Relaxed structures: Pm-3m ThTe(110) on Pnma CoB(210)

3 cells of ThTe(110) on 2 of CoB(210), with [001] along [001]; the film is strained by +0.7% and −2.8% in the plane and +1.1% along its normal. The learned potential PET-MAD placed the film on the substrate, for up to three pairs of terminations. DFT then relaxed up to 6 Å on each side of the interface, with the rest of the substrate held and the rest of the film rigid, and the same atoms of each slab alone.

The interface (48 B, 48 Co, 15 Te and 15 Th atoms), relaxed in r2SCAN+rVV10:
126
Lattice="3.88 0 0 0 15.8819 0 0 0 38.4" pbc="T T F"
B 1.413 2.435 7.226
B 0.525 6.405 7.227
B 1.413 10.376 7.226
B 0.525 14.346 7.227
Co 1.416 0.378 7.444
Co 0.523 4.349 7.442
Co 1.416 8.319 7.444
Co 0.523 12.29 7.442
B 2.442 3.846 7.705
B 3.377 7.818 7.705
B 2.442 11.787 7.705
B 3.377 15.759 7.705
Co 3.382 1.994 7.761
Co 2.438 5.965 7.76
Co 3.382 9.934 7.761
Co 2.438 13.906 7.76
B 0.469 0.764 9.117
B 1.47 4.734 9.115
B 0.469 8.705 9.117
B 1.47 12.675 9.115
Co 1.45 2.655 9.282
Co 0.49 6.626 9.283
Co 1.45 10.596 9.282
Co 0.49 14.567 9.283
Co 2.44 0.284 9.708
Co 3.38 4.254 9.708
Co 2.44 8.225 9.708
Co 3.38 12.195 9.708
B 3.393 2.159 9.808
B 2.426 6.129 9.807
B 3.393 10.1 9.808
B 2.426 14.07 9.807
B 0.481 3.077 11.074
B 1.459 7.047 11.073
B 0.481 11.018 11.074
B 1.459 14.988 11.073
Co 0.487 0.973 11.211
Co 1.454 4.943 11.211
Co 0.487 8.914 11.211
Co 1.454 12.884 11.211
Co 2.434 2.596 11.628
Co 3.386 6.566 11.628
Co 2.434 10.537 11.628
Co 3.386 14.507 11.628
B 2.427 0.478 11.786
B 3.393 4.449 11.786
B 2.427 8.419 11.786
B 3.393 12.39 11.786
B 1.453 1.429 13.017
B 0.487 5.4 13.017
B 1.453 9.37 13.017
B 0.487 13.341 13.017
Co 0.494 3.282 13.175
Co 1.446 7.252 13.175
Co 0.494 11.223 13.175
Co 1.446 15.193 13.175
Co 3.386 0.951 13.574
Co 2.436 4.937 13.6
Co 3.385 8.904 13.589
Co 2.434 12.869 13.566
B 2.421 2.82 13.725
B 3.396 6.779 13.748
B 2.423 10.74 13.735
B 3.393 14.719 13.726
B 1.45 11.691 14.938
B 1.452 3.77 14.975
B 0.482 7.733 14.962
B 0.492 15.654 14.963
Co 1.459 1.63 15.111
Co 0.487 13.549 15.119
Co 0.488 5.627 15.186
Co 1.445 9.583 15.179
Co 3.379 3.265 15.512
Co 3.379 11.2 15.528
Co 2.438 15.179 15.538
Co 2.434 7.234 15.568
B 3.417 1.153 15.653
B 3.381 9.116 15.741
B 2.411 13.071 15.663
B 2.431 5.152 15.757
B 0.471 2.071 16.931
Co 1.43 11.868 17.049
B 1.431 14.023 16.971
Co 1.448 3.896 17.059
B 1.488 6.018 17.109
Co 0.518 7.905 17.066
B 0.49 10.026 17.07
Co 0.464 15.834 17.102
Co 2.436 1.591 17.486
Co 3.349 13.502 17.485
B 3.356 3.435 17.565
B 2.512 7.431 17.642
Co 2.458 9.554 17.607
B 3.368 11.437 17.589
B 2.414 15.388 17.62
Co 3.411 5.495 17.671
Th 1.302 12.99 19.499
Th 1.006 2.035 19.559
Th 0.731 7.429 19.66
Te 2.902 4.737 20.337
Te 2.798 10.119 20.288
Te 3.003 15.461 20.593
Th 0.925 10.11 22.948
Th 0.948 4.821 22.96
Te 2.898 2.187 23.147
Te 2.896 7.468 23.055
Te 2.885 12.746 23.115
Th 0.996 15.411 23.112
Th 0.961 2.174 25.772
Te 2.901 4.821 25.772
Th 0.961 7.468 25.772
Te 2.901 10.115 25.772
Th 0.961 12.762 25.772
Te 2.901 15.409 25.772
Te 2.895 2.176 28.48
Th 0.954 4.824 28.529
Te 2.895 7.47 28.48
Th 0.954 10.118 28.529
Te 2.895 12.764 28.48
Th 0.954 15.412 28.529
Th 0.947 2.183 31.039
Th 0.947 7.477 31.039
Th 0.947 12.771 31.039
Te 2.892 4.829 31.407
Te 2.892 10.123 31.407
Te 2.892 15.416 31.407

The strained slab of Pm-3m ThTe(110) alone (15 Te and 15 Th atoms), relaxed in r2SCAN+rVV10:
30
Lattice="3.88 0 0 0 15.8819 0 0 0 25.6" pbc="T T F"
Te 2.905 4.814 7.17
Te 2.905 10.108 7.17
Te 2.905 15.402 7.173
Th 0.965 2.168 7.472
Th 0.966 7.462 7.473
Th 0.966 12.755 7.472
Te 2.906 2.167 10.049
Th 0.966 4.814 10.017
Te 2.906 7.461 10.049
Th 0.966 10.108 10.017
Te 2.906 12.754 10.049
Th 0.966 15.402 10.017
Th 0.969 2.166 12.804
Te 2.909 4.812 12.804
Th 0.969 7.46 12.804
Te 2.909 10.106 12.804
Th 0.969 12.753 12.804
Te 2.909 15.4 12.804
Te 2.903 2.168 15.511
Te 2.903 7.462 15.511
Te 2.903 12.756 15.511
Th 0.962 4.816 15.561
Th 0.962 10.11 15.561
Th 0.962 15.404 15.561
Th 0.955 2.174 18.071
Th 0.955 7.468 18.071
Th 0.955 12.762 18.071
Te 2.899 4.82 18.439
Te 2.899 10.114 18.439
Te 2.899 15.408 18.439
